Relaxed structures: Fm-3m Pd(110) on I4/mmm Th2N2Te(103)

10 cells of Pd(110) on 3 of Th2N2Te(103), with [3-3-2] along [3-1-1]; the film is strained by +2.5% and +0.2% in the plane and −1.2% along its normal. The learned potential PET-MAD placed the film on the substrate, for up to three pairs of terminations. DFT then relaxed up to 6 Å on each side of the interface, with the rest of the substrate held and the rest of the film rigid, and the same atoms of each slab alone.

The interface (N42Pd90Te21Th42), relaxed in r2SCAN+rVV10:
195
Lattice="2.0481 8.9757 0 -12.2886 0 0 0 0 44.8" pbc="T T F"
N -10.243 3.985 6.638
N -6.147 3.985 6.638
N -2.051 3.985 6.638
Th -8.199 4.74 7.328
Th -4.102 4.74 7.328
Th -0.006 4.74 7.328
Th -10.249 1.733 7.38
Th -6.153 1.733 7.38
Th -2.057 1.733 7.38
Te -10.236 7.841 7.389
Te -6.139 7.841 7.389
Te -2.043 7.841 7.389
N -8.196 2.583 8.097
N -4.1 2.583 8.097
N -0.003 2.583 8.097
N -10.241 1.248 9.591
N -6.144 1.248 9.591
N -2.048 1.248 9.591
Te -10.23 5.013 10.286
Te -6.134 5.013 10.286
Te -2.038 5.013 10.286
Th -8.197 7.956 10.277
Th -4.101 7.956 10.277
Th -0.005 7.956 10.277
Th -8.198 2.04 10.4
Th -4.102 2.04 10.4
Th -0.006 2.04 10.4
N -10.241 8.823 11.074
N -6.145 8.823 11.074
N -2.049 8.823 11.074
N -8.192 7.429 12.543
N -4.096 7.429 12.543
N 0 7.429 12.543
Te -10.241 2.24 13.289
Te -6.144 2.24 13.289
Te -2.048 2.24 13.289
Th -8.192 5.196 13.255
Th -4.096 5.196 13.255
Th 0 5.196 13.255
Th -10.24 8.261 13.324
Th -6.144 8.261 13.324
Th -2.048 8.261 13.324
N -10.24 6.027 14.036
N -6.144 6.027 14.036
N -2.048 6.027 14.036
N -8.192 4.625 15.529
N -4.096 4.625 15.529
N 0 4.625 15.529
Th -8.192 2.392 16.241
Th -4.096 2.392 16.241
Th 0 2.392 16.241
Th -10.24 5.457 16.31
Th -6.144 5.457 16.31
Th -2.048 5.457 16.31
Te -8.192 8.412 16.275
Te -4.096 8.412 16.275
Te 0 8.412 16.275
N -10.24 3.223 17.022
N -6.144 3.223 17.022
N -2.048 3.223 17.022
N -8.192 1.821 18.515
N -4.096 1.821 18.515
N 0 1.821 18.515
Th -10.241 8.564 19.227
Th -6.144 8.564 19.227
Th -2.048 8.564 19.227
Th -10.24 2.653 19.296
Th -6.144 2.653 19.296
Th -2.048 2.653 19.296
Te -8.192 5.608 19.261
Te -4.096 5.608 19.261
Te 0 5.608 19.261
N -10.24 0.419 20.008
N -6.144 0.419 20.008
N -2.048 0.419 20.008
N -10.247 7.987 21.492
N -6.144 7.995 21.496
N -2.051 7.996 21.495
Te -0.029 2.803 22.247
Th -10.254 5.75 22.211
Th -6.143 5.763 22.211
Th -2.054 5.764 22.222
Te -8.213 2.767 22.286
Te -4.114 2.808 22.275
Th -8.2 8.81 22.273
Th -4.098 8.831 22.272
Th -0.002 8.822 22.278
N -8.198 6.582 22.97
N -4.099 6.613 22.992
N -0.017 6.591 22.998
N -10.273 5.142 24.445
N -6.14 5.187 24.46
N -2.092 5.176 24.489
Te -4.13 0.103 25.117
Te 2.03 8.946 25.063
Th -10.301 2.946 25.161
Th -6.236 3 25.168
Th -2.134 3.002 25.207
Te -6.149 8.934 25.206
Th 0.034 6.044 25.296
Th -8.19 6.067 25.278
Th -4.079 6.115 25.285
N -0.03 3.701 25.792
N -8.225 3.769 25.805
N -4.164 3.766 26.034
Pd -4.495 1.999 27.367
Pd -8.452 1.179 27.521
Pd -5.796 7.445 27.46
Pd -0.032 0.308 27.603
Pd -9.704 6.618 27.568
Pd -1.871 8.278 27.551
Pd -0.556 3.017 27.661
Pd -8.983 3.871 27.691
Pd -5.149 4.684 27.664
Pd -1.345 5.614 27.671
Pd -6.151 0.267 28.786
Pd -2.287 1.15 28.833
Pd -7.388 5.69 28.834
Pd -3.565 6.55 28.831
Pd 0.353 7.454 28.849
Pd -8.015 8.364 28.841
Pd -10.647 2.073 28.884
Pd -6.76 2.917 28.861
Pd -2.915 3.806 28.895
Pd 1.024 4.8 28.877
Pd -0.033 0.276 30.236
Pd -8.415 1.174 30.221
Pd -4.543 2.046 30.206
Pd -5.768 7.46 30.203
Pd -1.895 8.32 30.218
Pd -0.657 2.95 30.259
Pd -9.034 3.869 30.269
Pd -5.183 4.767 30.277
Pd -1.275 5.644 30.312
Pd -9.65 6.565 30.268
Pd -6.182 0.271 31.56
Pd -2.307 1.157 31.573
Pd -10.686 2.065 31.596
Pd -6.793 2.956 31.596
Pd -2.922 3.845 31.601
Pd 0.994 4.757 31.6
Pd -7.41 5.666 31.593
Pd -3.539 6.556 31.59
Pd 0.366 7.458 31.588
Pd -8.019 8.359 31.58
Pd -0.044 0.271 32.956
Pd -8.441 1.169 32.956
Pd -4.55 2.066 32.956
Pd -0.658 2.964 32.956
Pd -9.055 3.862 32.956
Pd -5.164 4.759 32.956
Pd -1.273 5.657 32.956
Pd -9.67 6.554 32.956
Pd -5.778 7.452 32.956
Pd -1.887 8.349 32.956
Pd -6.187 0.271 34.282
Pd -2.296 1.169 34.282
Pd -10.693 2.066 34.282
Pd -6.801 2.964 34.282
Pd -2.91 3.861 34.282
Pd 0.982 4.759 34.282
Pd -7.416 5.657 34.282
Pd -3.524 6.554 34.282
Pd 0.367 7.452 34.282
Pd -8.03 8.349 34.282
Pd -0.042 0.272 35.629
Pd -8.439 1.17 35.629
Pd -4.548 2.067 35.629
Pd -0.656 2.965 35.629
Pd -9.053 3.863 35.629
Pd -5.162 4.76 35.629
Pd -1.271 5.658 35.629
Pd -9.668 6.555 35.629
Pd -5.776 7.453 35.629
Pd -1.885 8.35 35.629
Pd -6.185 0.27 37.031
Pd -2.293 1.167 37.031
Pd -10.691 2.065 37.031
Pd -6.799 2.962 37.031
Pd -2.908 3.86 37.031
Pd 0.983 4.757 37.031
Pd -7.414 5.655 37.031
Pd -3.522 6.553 37.031
Pd 0.369 7.45 37.031
Pd -8.028 8.348 37.031
Pd -0.04 0.268 38.262
Pd -8.438 1.166 38.262
Pd -4.546 2.063 38.262
Pd -0.655 2.961 38.262
Pd -9.052 3.858 38.262
Pd -5.161 4.756 38.262
Pd -1.269 5.654 38.262
Pd -9.666 6.551 38.262
Pd -5.775 7.449 38.262
Pd -1.884 8.346 38.262

The strained slab of Fm-3m Pd(110) alone (Pd90), relaxed in r2SCAN+rVV10:
90
Lattice="2.0481 8.9757 0 -12.2886 0 0 0 0 24" pbc="T T F"
Pd -0.093 0.244 6.698
Pd -8.49 1.143 6.698
Pd -4.6 2.04 6.698
Pd -0.707 2.937 6.698
Pd -9.105 3.835 6.698
Pd -5.213 4.733 6.698
Pd -1.322 5.63 6.698
Pd -9.72 6.528 6.698
Pd -5.827 7.425 6.698
Pd -1.937 8.323 6.698
Pd -6.238 0.245 7.9
Pd -2.347 1.142 7.899
Pd -10.744 2.039 7.9
Pd -6.853 2.938 7.9
Pd -2.961 3.835 7.9
Pd 0.93 4.732 7.9
Pd -7.467 5.63 7.9
Pd -3.575 6.528 7.9
Pd 0.316 7.426 7.9
Pd -8.081 8.323 7.9
Pd -0.095 0.245 9.322
Pd -8.492 1.143 9.322
Pd -4.601 2.04 9.322
Pd -0.709 2.938 9.322
Pd -9.107 3.836 9.322
Pd -5.215 4.733 9.323
Pd -1.324 5.63 9.323
Pd -9.721 6.528 9.323
Pd -5.829 7.426 9.322
Pd -1.938 8.323 9.322
Pd -6.24 0.246 10.651
Pd -2.349 1.144 10.651
Pd -10.746 2.041 10.651
Pd -6.854 2.939 10.651
Pd -2.963 3.836 10.651
Pd 0.928 4.734 10.651
Pd -7.469 5.632 10.651
Pd -3.577 6.529 10.651
Pd 0.314 7.427 10.651
Pd -8.083 8.324 10.651
Pd -0.096 0.248 12.011
Pd -8.493 1.145 12.011
Pd -4.602 2.043 12.011
Pd -0.71 2.94 12.011
Pd -9.107 3.838 12.011
Pd -5.216 4.736 12.011
Pd -1.325 5.633 12.011
Pd -9.722 6.531 12.011
Pd -5.831 7.428 12.011
Pd -1.939 8.326 12.011
Pd -6.239 0.248 13.336
Pd -2.348 1.145 13.336
Pd -10.745 2.043 13.336
Pd -6.853 2.94 13.336
Pd -2.962 3.838 13.336
Pd 0.929 4.736 13.336
Pd -7.468 5.633 13.336
Pd -3.576 6.531 13.336
Pd 0.315 7.428 13.336
Pd -8.082 8.326 13.336
Pd -0.094 0.249 14.683
Pd -8.491 1.146 14.683
Pd -4.6 2.044 14.683
Pd -0.708 2.941 14.683
Pd -9.106 3.839 14.683
Pd -5.214 4.737 14.683
Pd -1.323 5.634 14.683
Pd -9.72 6.532 14.683
Pd -5.829 7.429 14.683
Pd -1.937 8.327 14.683
Pd -6.237 0.246 16.086
Pd -2.346 1.143 16.086
Pd -10.743 2.041 16.086
Pd -6.851 2.939 16.086
Pd -2.96 3.836 16.086
Pd 0.931 4.734 16.086
Pd -7.466 5.631 16.086
Pd -3.575 6.529 16.086
Pd 0.317 7.427 16.086
Pd -8.08 8.324 16.086
Pd -0.092 0.245 17.317
Pd -8.49 1.142 17.317
Pd -4.598 2.04 17.317
Pd -0.707 2.937 17.317
Pd -9.104 3.835 17.317
Pd -5.213 4.732 17.317
Pd -1.321 5.63 17.317
Pd -9.719 6.528 17.317
Pd -5.827 7.425 17.317
Pd -1.936 8.323 17.317
